Relaxed structures: PtAl2 with Ag on 2 of 7 Pt sites and Pb on 3 of 14 Al sites

The cell and atoms relaxed within their starting symmetry. The learned potential PET-MAD chose the sites of any additives.

The crystal (Ag2Al11Pb3Pt5), relaxed in r2SCAN:
21
Lattice="7.5121 -0.1043 -0.0638 -1.3581 7.3681 0.0325 -1.295 -1.4322 7.372" pbc="T T T"
Pb 6.147 2.168 0.242
Al 3.304 6.853 0.914
Pt 3.528 1.801 1.076
Al 2.597 4.141 1.22
Al 1.334 1.501 2.088
Ag 0.025 3.727 2.351
Pb -1.414 6.15 2.351
Al 4.668 3.266 2.908
Pt 3.466 5.618 3.134
Al 3.667 0.554 3.413
Al 1.197 5.324 4.123
Pt 1.247 0.245 4.329
Al 0.007 2.458 4.58
Al 6.163 -0.205 4.756
Pt 4.913 2.036 5.005
Al 3.626 4.307 5.323
Al 2.446 1.705 5.998
Pt 1.377 4.01 6.308
Al 1.435 -1 6.47
Ag -1.186 -1.361 7.12
Pb -1.25 3.585 7.07
